Relaxed point defects in Cd3BSbO7 (Pna21)

Each is one defect in a periodic cell, named by the atoms that it adds and removes. Nearby atoms may have rearranged, and its site needn't be the most stable one. Unless it was free, the lattice is the bulk crystal's, which may come from another functional.

F in place of one O atom (B8Cd24FO55Sb8, charge +1), loosely relaxed in r2SCAN:
96
Lattice="0 0 -10.0533 0 9.1925 -5.0266 14.2968 0 0" pbc="T T T"
O 0.086 6.882 -13.2
O 7.173 7.145 -13.221
Cd 2.159 5.762 -12.778
B 10.153 4.816 -12.659
Cd 5.884 5.395 -12.681
B 3.061 8.95 -12.689
Cd 9.12 8.043 -12.453
Cd 13.089 8.588 -12.444
O 10.219 6.136 -12.285
O 3.214 7.643 -12.324
O 10.108 3.792 -11.706
O 11.123 9.098 -11.602
O 4.149 4.627 -11.541
O 14.209 2.584 -10.689
O 12.758 5.494 -10.657
O 7.106 2.085 -10.608
O 6.963 5.526 -10.619
O 1.709 5.841 -10.523
O 5.64 8.233 -10.508
O 14.108 8.267 -10.469
Cd 1.315 0.87 -10.176
Cd 4.945 1.139 -10.208
Cd 12.045 3.414 -10.16
B 4.13 4.356 -10.177
Cd 3.582 7.272 -10.179
O 8.811 7.872 -10.185
Cd 8.377 3.884 -10.14
Cd 10.735 6.417 -10.134
Sb 14.282 6.414 -10.059
O 3.956 3.058 -9.782
Sb 7.071 7.232 -9.822
O 11.42 1.294 -9.641
O 11.355 8.383 -9.3
O 4.236 5.381 -9.231
O 3.065 0.06 -9.019
O 10.213 4.527 -9.009
O 3.07 9.115 -8.994
O 0.209 0.936 -8.166
O 0.029 6.492 -8.174
O 1.516 3.658 -8.063
O 7.326 3.707 -8.092
O 8.648 0.929 -8.014
O 5.426 1.278 -7.918
O 12.564 3.336 -7.882
O 7.127 7.084 -7.941
Cd 13.199 8.484 -7.915
Cd 2.169 5.725 -7.67
Cd 9.478 8.126 -7.698
Cd 10.674 1.872 -7.636
Cd 3.539 2.684 -7.642
B 10.144 4.818 -7.643
Cd 5.808 5.27 -7.556
B 3.036 8.906 -7.619
Sb 7.134 1.925 -7.496
Sb 14.295 2.702 -7.515
O 10.206 6.115 -7.238
O 3.104 7.617 -7.149
O 2.942 0.765 -6.702
O 10.041 3.782 -6.711
O 3.933 4.613 -6.504
O 0.186 8.333 -5.988
O 7.061 2.052 -5.603
O 14.222 2.496 -5.636
O 12.673 5.593 -5.552
O 6.904 5.485 -5.549
O 5.666 8.277 -5.541
F 1.24 5.854 -5.381
O 8.936 7.942 -5.38
B 11.193 0.213 -5.203
Cd 12.064 3.495 -5.229
Cd 1.326 0.775 -5.129
Cd 4.92 1.095 -5.106
Cd 8.368 3.828 -5.119
B 3.971 4.336 -5.14
Cd 10.608 6.425 -5.054
Sb 7.191 7.29 -5.065
Cd 3.643 7.37 -5.057
Sb 13.869 6.896 -4.964
O 11.105 1.517 -4.828
O 3.938 3.038 -4.73
O 12.134 8.159 -4.511
O 4.019 5.39 -4.222
O 10.169 4.52 -3.965
O 0.277 0.992 -3.16
O 7.349 3.731 -3.064
O 8.709 0.981 -2.966
O 12.582 3.342 -2.974
O 1.536 3.697 -3.033
O 5.473 1.296 -2.854
Cd 10.768 1.897 -2.653
Cd 3.567 2.735 -2.562
Sb 0.002 2.743 -2.527
Sb 7.182 1.955 -2.446
O 2.977 0.783 -1.7
O 11.488 0.002 -1.581
B 11.683 0.126 -0.22

F in place of one O atom (B8Cd24FO55Sb8, charge -1), loosely relaxed in r2SCAN:
96
Lattice="0 0 -10.0533 0 9.1925 -5.0266 14.2968 0 0" pbc="T T T"
O 11.29 8.613 -14.228
O 3.062 9.181 -14.024
O 7.189 7.193 -13.247
Cd 13.035 8.709 -12.808
B 10.038 4.917 -12.71
Cd 5.897 5.421 -12.729
O 0.032 6.768 -12.655
B 3.161 8.858 -12.677
Cd 2.361 5.579 -12.627
Cd 9.323 8.171 -12.63
O 3.394 7.544 -12.361
O 10.17 6.206 -12.263
O 9.896 3.856 -11.833
O 4.201 4.521 -11.59
O 14.209 2.485 -10.675
O 7.009 5.508 -10.7
O 12.717 5.561 -10.686
O 13.946 8.552 -10.722
O 7.12 2.114 -10.615
O 1.718 5.981 -10.506
Sb 14.23 6.693 -10.54
O 5.669 8.229 -10.482
Cd 4.943 1.037 -10.255
O 8.837 7.973 -10.319
B 11.268 0.418 -10.165
B 4.213 4.291 -10.213
Cd 10.8 6.577 -10.166
Cd 3.634 7.298 -10.175
Cd 8.479 3.885 -10.1
Cd 1.18 0.75 -10.021
Cd 12.289 3.568 -9.976
Sb 7.161 7.224 -9.936
O 11.12 1.73 -9.786
O 4.097 3.003 -9.795
O 4.273 5.349 -9.308
O 11.335 8.513 -9.208
O 10.259 4.705 -9.005
O 3.049 9.065 -8.938
O 14.293 6.765 -8.592
O 1.655 3.478 -8.295
O 8.705 1.027 -8.066
O 7.303 3.725 -8.141
Cd 1.974 5.684 -8.118
O 7.217 7.029 -8.056
O 0.207 1.126 -8.009
O 5.479 1.192 -7.997
Cd 3.585 2.586 -7.663
O 12.66 3.397 -7.671
Cd 9.495 8.169 -7.721
Sb 7.143 1.934 -7.565
Cd 10.754 1.962 -7.581
B 10.248 4.951 -7.634
Cd 5.801 5.304 -7.6
B 2.918 8.8 -7.579
Cd 13.135 8.253 -7.497
Sb 0.156 2.905 -7.275
O 10.457 6.231 -7.195
O 2.866 7.488 -7.151
O 3.053 0.64 -6.658
O 10.061 3.899 -6.738
O 11.18 0.041 -6.492
O 4.025 4.488 -6.527
F 0.486 4.883 -6.522
O 7.049 2.072 -5.675
O 6.891 5.475 -5.59
O 5.582 8.163 -5.619
O 8.845 7.98 -5.497
O 0.091 2.509 -5.42
O 14.16 8.125 -5.326
Cd 8.392 3.843 -5.168
B 4.015 4.25 -5.168
B 11.239 0.339 -5.129
Cd 1.287 0.668 -5.09
Cd 4.968 1.081 -5.1
Cd 12.062 3.633 -5.146
Cd 3.55 7.283 -5.094
Sb 7.159 7.276 -5.092
Cd 10.787 6.629 -5.021
O 12.765 5.682 -4.914
O 11.128 1.655 -4.76
O 3.932 2.969 -4.702
Sb 0.218 6.35 -4.617
O 4.038 5.324 -4.264
O 10.089 4.699 -4.03
O 7.213 3.706 -3.202
O 0.222 0.779 -3.016
O 8.692 1.023 -3.015
O 12.607 3.32 -2.895
O 1.54 3.56 -2.938
O 5.486 1.235 -2.815
Cd 10.762 1.981 -2.577
Cd 3.544 2.569 -2.549
Sb 14.283 2.577 -2.516
Sb 7.182 1.982 -2.447
O 2.905 0.647 -1.628
O 11.364 0.108 -1.464

F in place of one O atom (B8Cd24FO55Sb8, atomic moments summing to 0.7 μB), loosely relaxed in r2SCAN:
96
Lattice="0 0 -10.0533 0 9.1925 -5.0266 14.2968 0 0" pbc="T T T"
O 11.558 8.392 -14.335
O 7.194 7.155 -13.187
O 0.183 6.7 -13.12
B 10.129 4.878 -12.686
Cd 5.875 5.39 -12.694
B 3.082 8.904 -12.676
Cd 2.251 5.663 -12.62
Cd 9.293 8.105 -12.606
Cd 13.04 8.493 -12.604
O 10.257 6.179 -12.275
O 3.279 7.595 -12.325
O 10.025 3.843 -11.763
O 4.145 4.557 -11.548
O 14.238 2.577 -10.662
O 6.974 5.509 -10.669
O 7.057 2.101 -10.639
O 12.753 5.549 -10.63
O 14.108 8.311 -10.618
O 5.649 8.236 -10.545
O 1.735 5.887 -10.37
O 8.835 7.927 -10.317
Cd 4.914 1.118 -10.192
Cd 12.098 3.496 -10.161
Cd 8.401 3.863 -10.154
B 4.147 4.328 -10.173
Cd 3.609 7.321 -10.159
Cd 1.276 0.823 -10.138
Cd 10.738 6.48 -10.13
Sb 14.27 6.508 -10.055
Sb 7.125 7.244 -9.947
O 11.158 1.536 -9.775
O 3.972 3.051 -9.731
O 4.273 5.388 -9.27
O 11.36 8.427 -9.261
O 3.058 0.017 -9.005
O 10.198 4.584 -9.026
O 3.061 9.131 -8.965
O 0.034 6.606 -8.161
O 0.184 0.922 -8.129
O 8.653 0.96 -8.061
O 7.31 3.707 -8.137
O 7.175 7.1 -8.062
O 1.527 3.622 -8.009
O 5.434 1.262 -7.908
O 12.568 3.337 -7.87
Cd 2.234 5.693 -7.852
B 10.145 4.858 -7.659
Cd 9.418 8.134 -7.71
Cd 13.088 8.451 -7.705
Cd 10.694 1.91 -7.643
Cd 3.536 2.661 -7.59
Cd 5.855 5.318 -7.6
B 3.015 8.895 -7.596
Sb 7.142 1.932 -7.516
Sb 14.285 2.684 -7.463
O 10.256 6.156 -7.255
O 3.055 7.602 -7.14
O 2.958 0.707 -6.68
O 10.016 3.821 -6.736
O 11.176 0 -6.526
O 4.017 4.622 -6.526
O 0.016 8.288 -5.757
O 7.072 2.074 -5.628
O 14.22 2.514 -5.575
O 6.915 5.506 -5.58
O 12.703 5.551 -5.559
F 1.503 5.684 -5.482
O 5.632 8.257 -5.545
O 8.868 7.97 -5.413
B 11.207 0.271 -5.155
Cd 4.94 1.091 -5.152
Cd 12.023 3.497 -5.174
B 4.027 4.329 -5.168
Cd 1.282 0.746 -5.103
Cd 8.38 3.851 -5.132
Cd 10.677 6.514 -5.098
Cd 3.624 7.32 -5.053
Sb 7.159 7.297 -5.026
Sb 14.14 6.597 -4.94
O 3.94 3.023 -4.782
O 11.062 1.563 -4.747
O 4.087 5.355 -4.219
O 10.149 4.622 -4
O 0.222 0.918 -3.099
O 7.288 3.72 -3.122
O 8.672 0.994 -3
O 1.539 3.644 -3.035
O 5.451 1.268 -2.898
O 12.571 3.343 -2.909
Cd 10.726 1.921 -2.574
Cd 3.556 2.671 -2.618
Sb 7.147 1.953 -2.475
Sb 14.29 2.7 -2.506
O 2.967 0.762 -1.664
O 11.305 0.006 -1.52
B 11.353 0.251 -0.149
